Relaxed surfaces of Ti8C3N2 (C2/m)

Miller indices refer to the conventional cell with roughly a = 10.5 Å, b = 6.1 Å, c = 5.3 Å, beta = 110.2°. A slab's termination, or an adsorbate's site, needn't be the most stable one. Unless it was free, the lattice is the bulk crystal's, which may come from another functional.

A (221) slab (12 C, 8 N and 32 Ti atoms), relaxed in r2SCAN:
52
Lattice="6.0542 0 0 0.0989 12.1179 0 0 0 21.2383" pbc="T T F"
N 1.598 4.519 7.336
C 4.604 4.522 7.338
C 4.675 10.546 7.308
C 4.586 1.46 7.355
N 1.648 10.592 7.387
Ti 3.162 3.027 7.548
Ti 6.061 3.015 7.497
Ti 0.093 5.896 7.517
Ti 3.078 5.869 7.464
Ti 0.163 9.203 7.487
Ti 3.139 9.181 7.534
Ti 3.228 12.021 7.551
Ti 6.124 12.024 7.564
Ti 1.563 4.462 9.512
Ti 4.647 4.474 9.542
C 0.1 6.01 9.549
Ti 4.655 10.486 9.487
Ti 1.61 1.596 9.585
Ti 4.604 1.558 9.564
C 0.08 2.981 9.568
N 3.107 3.015 9.588
Ti 1.6 7.558 9.575
Ti 4.713 7.58 9.614
N 3.16 9.017 9.552
C 0.123 9.06 9.551
Ti 1.664 10.469 9.585
Ti 3.111 8.983 11.625
N 4.618 1.43 11.651
C 1.591 1.464 11.67
Ti 0.061 2.85 11.653
Ti 3.122 2.887 11.675
Ti 0.106 6.094 11.654
C 1.647 7.503 11.687
N 4.664 7.546 11.686
Ti 0.17 9.005 11.663
C 1.67 10.553 11.689
Ti 0.206 12.101 11.727
Ti 3.177 12.089 11.696
Ti 3.169 6.077 11.751
Ti 1.664 1.43 13.741
Ti 4.563 1.418 13.691
Ti 1.7 4.539 13.675
Ti 4.596 4.542 13.687
Ti 4.685 7.382 13.705
Ti 1.677 10.667 13.721
Ti 1.607 7.36 13.751
Ti 4.746 10.694 13.774
C 3.139 2.985 13.883
N 0.122 5.971 13.852
C 3.149 6.017 13.93
N 0.171 12.044 13.902
C 3.22 12.041 13.9

A (221) slab with O added as an adsorbate (12 C, 8 N, 1 O and 32 Ti atoms), relaxed in r2SCAN with the first 26 atoms held:
53
Lattice="6.0542 0 0 0.0989 12.1179 0 0 0 21.2383" pbc="T T F"
C 4.586 1.46 6.105
N 1.598 4.519 6.086
C 4.604 4.522 6.088
C 4.675 10.546 6.058
N 1.648 10.592 6.137
Ti 6.061 3.015 6.247
Ti 3.078 5.869 6.214
Ti 0.163 9.203 6.237
Ti 3.162 3.027 6.298
Ti 0.093 5.896 6.267
Ti 3.139 9.181 6.284
Ti 3.228 12.021 6.301
Ti 6.124 12.024 6.314
Ti 4.655 10.486 8.237
Ti 1.61 1.596 8.335
Ti 4.604 1.558 8.314
C 0.08 2.981 8.318
N 3.107 3.015 8.338
Ti 1.563 4.462 8.262
Ti 4.647 4.474 8.292
C 0.1 6.01 8.299
Ti 1.6 7.558 8.325
N 3.16 9.017 8.302
C 0.123 9.06 8.301
Ti 1.664 10.469 8.335
Ti 4.713 7.58 8.364
N 4.617 1.43 10.406
C 1.593 1.464 10.426
Ti 0.062 2.854 10.406
Ti 3.123 2.891 10.432
Ti 0.103 6.087 10.396
C 1.642 7.506 10.436
N 4.665 7.542 10.438
Ti 0.179 9.006 10.427
Ti 3.115 8.984 10.359
C 1.671 10.558 10.431
Ti 3.177 12.087 10.442
Ti 3.164 6.077 10.518
Ti 0.202 12.107 10.465
Ti 4.556 1.39 12.444
Ti 1.714 4.566 12.448
Ti 4.723 7.421 12.446
Ti 1.674 1.407 12.495
Ti 4.587 4.565 12.461
Ti 1.569 7.404 12.493
Ti 1.638 10.624 12.451
Ti 4.798 10.654 12.531
C 3.14 2.987 12.637
N 0.122 5.982 12.589
C 3.223 12.002 12.646
N 0.178 12.05 12.643
C 3.154 6.056 12.699
O 0.125 9.037 12.67

A (20-1) slab (6 C, 4 N and 16 Ti atoms), relaxed in r2SCAN with the first 13 atoms held:
26
Lattice="6.0562 0 0 -3.0281 6.0075 0 0 0 21.3135" pbc="T T F"
C 1.524 1.51 6.097
C 4.532 1.51 6.097
Ti 0 0.084 6.283
Ti 3.028 0.105 6.26
Ti 0 2.944 6.294
Ti 3.028 2.913 6.32
C 0 0 8.348
Ti 1.46 1.547 8.282
Ti 4.596 1.547 8.282
N 0 3.036 8.328
N 3.028 2.971 8.367
Ti -1.568 4.46 8.413
Ti 1.568 4.46 8.413
Ti 0 3.094 10.403
Ti 3.028 3.045 10.485
C -1.506 4.511 10.498
C 1.506 4.511 10.498
Ti 3.028 5.96 10.461
Ti 0 5.957 10.606
Ti 1.607 1.418 12.549
Ti 4.449 1.418 12.549
Ti -1.602 4.57 12.548
Ti 1.602 4.57 12.548
N 0 0.037 12.654
C 3.028 2.984 12.739
N 0 5.976 12.752

A (20-1) slab (6 C, 4 N and 16 Ti atoms), relaxed in r2SCAN with the first 13 atoms held:
26
Lattice="6.0562 0 0 -3.0281 6.0075 0 0 0 21.3135" pbc="T T F"
N 0 0.024 6.145
C 3.028 2.972 6.07
N 0 5.966 6.065
Ti 1.608 1.408 6.26
Ti 4.448 1.408 6.26
Ti -1.599 4.559 6.26
Ti 1.599 4.559 6.26
Ti 0 5.937 8.218
Ti 3.028 3.051 8.313
C -1.501 4.503 8.316
C 1.501 4.503 8.316
Ti 3.028 5.955 8.318
Ti 0 3.069 8.413
N 3.028 2.957 10.414
Ti -1.574 4.448 10.413
Ti 1.574 4.448 10.413
C 3.028 6.005 10.445
Ti 1.479 1.524 10.492
Ti 4.577 1.524 10.492
N 0 3.022 10.457
Ti 0 0.075 12.506
Ti 3.028 0.092 12.529
Ti 0 2.927 12.486
Ti 3.028 2.898 12.467
C 1.524 1.496 12.688
C 4.533 1.496 12.688

A (20-1) slab with O added as an adsorbate (6 C, 4 N, 1 O and 16 Ti atoms), relaxed in r2SCAN with the first 13 atoms held:
27
Lattice="6.0562 0 0 -3.0281 6.0075 0 0 0 21.3135" pbc="T T F"
N 0 0.024 6.145
C 3.028 2.972 6.07
N 0 5.966 6.065
Ti 1.608 1.408 6.26
Ti 4.448 1.408 6.26
Ti -1.599 4.559 6.26
Ti 1.599 4.559 6.26
Ti 0 5.937 8.218
Ti 3.028 3.051 8.313
C -1.501 4.503 8.316
C 1.501 4.503 8.316
Ti 3.028 5.955 8.318
Ti 0 3.069 8.413
C 0.001 0.003 10.44
N 3.036 2.96 10.428
Ti 1.57 4.446 10.403
Ti -1.576 4.456 10.419
Ti 1.491 1.531 10.487
Ti 4.583 1.511 10.478
N -0.006 3.011 10.464
Ti 0.05 0.048 12.486
Ti 2.945 0.069 12.543
Ti -0.058 2.929 12.478
Ti 3.082 2.9 12.472
C 1.513 1.52 12.698
C 4.525 1.455 12.671
O -1.5 4.491 12.679
